Relaxed surfaces of SnMgRb2O4 (I-4)

Miller indices refer to the conventional cell with roughly a = 6.0 Å, c = 8.2 Å. A slab's termination, or an adsorbate's site, needn't be the most stable one. Unless it was free, the lattice is the bulk crystal's, which may come from another functional.

A (101) slab (6 Mg, 24 O, 12 Rb and 6 Sn atoms), relaxed in r2SCAN with the first 18 atoms held:
48
Lattice="5.9936 0 0 0 10.0715 0 0 0 30.3503" pbc="T T F"
Rb 2.997 4.721 12.767
Rb 0 9.757 12.767
O 0.753 2.979 13.368
O 3.75 8.015 13.368
Rb 2.997 1.312 13.971
Rb 0 6.347 13.971
Sn 0 2.938 15.175
O 4.517 4.224 15.19
Sn 2.997 7.974 15.175
O 1.52 9.259 15.19
O 5.241 1.221 15.741
O 2.244 6.257 15.741
O 1.477 3.327 16.401
Mg 2.997 4.564 16.379
O 4.473 8.363 16.401
Mg 0 9.6 16.379
Rb 2.997 1.154 17.584
Rb 0 6.19 17.584
Rb 0.124 3.349 8.059
O 0.444 6.002 8.583
O 3.976 1.742 8.684
Rb 5.954 9.766 8.972
Rb 3.083 5.281 9.152
Sn 3.054 1.595 10.384
O 1.552 2.891 10.413
Sn 0.039 6.469 10.414
O 4.71 7.922 10.528
O 2.26 9.972 11.029
O 5.225 4.917 11.308
O 1.617 6.907 11.512
Mg 3.049 8.232 11.494
Mg 5.973 3.141 11.578
O 4.423 1.963 11.769
O 3.702 4.651 18.308
O 0.674 9.512 18.294
Rb 2.926 7.705 18.601
Rb 5.851 2.601 18.674
Sn 2.844 4.312 20.034
Sn 5.958 9.346 20.108
O 2.143 2.513 20.193
O 1.371 5.598 20.239
O 4.523 0.574 20.28
O 5.08 7.644 20.551
Mg 5.6 5.847 20.799
Mg 2.772 0.882 20.873
O 1.555 9.544 21.251
O 4.141 4.833 21.403
Rb 2.795 7.295 22.215

A (100) slab (4 Mg, 16 O, 8 Rb and 4 Sn atoms), relaxed in r2SCAN with the first 12 atoms held:
32
Lattice="5.9936 0 0 0 8.0939 0 0 0 27.8436" pbc="T T F"
Rb 2.997 0 12.423
Rb 0 2.023 12.423
Sn 2.997 4.047 12.423
Mg 0 6.07 12.423
O 4.473 5.089 13.176
O 2.244 3.005 13.9
O 0.753 7.051 13.944
O 4.517 1.042 14.667
Sn 0 0 15.42
Mg 2.997 2.023 15.42
Rb 0 4.047 15.42
Rb 2.997 6.07 15.42
Rb 3.095 6.874 7.5
O 0.461 6.585 8.156
O 4.413 0.893 8.597
Rb 0.106 4.11 9.436
Sn 5.964 8.019 9.36
O 1.333 1.308 9.737
Mg 3.146 1.761 9.667
O 3.777 2.949 10.984
O 5.367 7.4 11.121
O 1.461 4.996 11.682
O 1.536 0.949 16.161
O 3.624 3.353 16.722
O 5.214 6.996 16.86
O 1.664 5.355 18.107
Mg 5.844 5.808 18.177
Rb 2.891 0.063 18.408
Sn 3.027 3.972 18.484
O 4.577 4.94 19.246
O 2.536 2.538 19.688
Rb 5.896 2.827 20.344

A (101) slab (3 Mg, 12 O, 6 Rb and 3 Sn atoms), relaxed in r2SCAN with the first 8 atoms held:
24
Lattice="5.86 0 0 2.7949 5.1506 0 0 0 29.1675" pbc="T T F"
Rb 0.27 0.161 12.767
O 5.71 4.274 13.368
Rb 3.2 1.905 13.971
O 5.78 1.722 15.19
Sn 6.13 3.648 15.175
O 2.13 3.879 15.741
Mg 0.405 0.241 16.379
O 5.04 4.718 16.401
Rb 5.839 3.259 8.204
O 2.874 2.461 8.391
Rb 2.909 5.081 9.34
Sn 3.108 1.837 10.232
O 5.559 5.05 10.29
O 4.984 2.093 10.782
O 2.006 2.992 11.369
Mg 6.004 3.593 11.583
Rb 3.338 2.004 17.648
O 5.907 0.937 18.143
Rb 6.34 3.724 19.12
Sn 0.589 0.464 19.984
O 3.135 3.697 20.093
O 2.491 0.807 20.163
Mg 3.617 2.09 20.938
O 5.43 1.658 21.111

A (112) slab (4 Mg, 16 O, 8 Rb and 4 Sn atoms), relaxed in r2SCAN with the first 12 atoms held:
32
Lattice="5.86 0 0 0 8.4763 0 0 0 27.6307" pbc="T T F"
Sn 0.541 0 11.984
Rb 3.471 2.119 11.984
Rb 0.541 4.238 11.984
Mg 3.471 6.357 11.984
O 0.961 0.512 13.827
O 3.956 5.815 13.804
O 4.696 2.662 14.51
O 1.746 3.727 14.576
Rb 3.606 0 14.911
Mg 0.676 2.119 14.911
Sn 3.606 4.238 14.911
Rb 0.676 6.357 14.911
Rb 0.511 5.85 7.357
O 3.672 5.836 7.92
O 4.298 2.589 8.849
O 1.423 3.891 8.869
Sn 3.335 4.315 9.077
Rb 3.242 8.326 9.238
Mg 0.264 2.501 9.303
O 0.957 1.42 10.686
O 3.75 4.719 10.956
O 1.637 6.906 11.618
O 4.513 8.02 11.731
O 1.213 1.377 16.6
O 3.994 4.799 16.767
Mg 3.543 6.476 17.514
O 1.7 6.843 17.635
O 4.686 7.945 17.665
Rb 0.856 3.878 17.774
Sn 0.697 0.056 17.939
O 0.839 1.009 19.615
Rb 3.695 1.097 19.752

A (123) slab (6 Mg, 24 O, 12 Rb and 6 Sn atoms), relaxed in r2SCAN with the first 18 atoms held:
48
Lattice="5.86 0 0 2.7949 13.0469 0 0 0 26.8338" pbc="T T F"
Rb 3.2 0.752 11.278
Rb 6.13 2.817 11.753
O 1.36 5.5 11.96
O 6.48 8.732 11.978
Mg 3.2 4.882 12.228
O 4.27 6.524 12.263
Sn 6.13 6.947 12.704
O 3.485 11.819 12.713
Rb 3.2 9.012 13.179
Rb 6.13 11.077 13.655
O 4.425 0.714 13.861
O 3.685 3.945 13.88
Mg 0.405 0.095 14.13
O 1.475 1.737 14.164
Sn 3.335 2.16 14.605
O 6.551 7.032 14.614
Rb 6.265 4.225 15.081
Rb 3.335 6.29 15.556
Rb 6.21 5.686 8.024
O 3.465 5.107 8.152
Rb 5.68 12.163 8.177
O 3.994 1.732 8.474
Mg 5.855 1.617 8.776
O 1.135 3.088 8.768
O 6.396 8.335 8.926
Sn 3.058 3.414 8.989
Rb 3.193 7.526 9.63
O 0.734 0.207 9.806
O 4.175 10.174 10.134
Mg 6.03 9.619 10.337
O 7.017 11.322 10.463
Sn 3.058 11.612 10.794
O 3.474 3.46 10.915
O 3.856 12.126 15.673
O 7.34 9.915 15.907
Mg 6.277 8.295 16.067
O 4.419 8.89 16.167
Sn 3.263 10.458 16.502
O 3.746 2.262 16.558
Rb 0.58 1.254 17.256
Mg 3.325 3.748 17.64
O 6.881 7.22 17.656
O 1.459 4.023 17.774
O 4.461 5.215 17.979
Rb 6.162 11.374 18.017
O 3.252 10.821 18.418
Sn 6.326 5.558 18.544
Rb 3.479 8.02 18.838
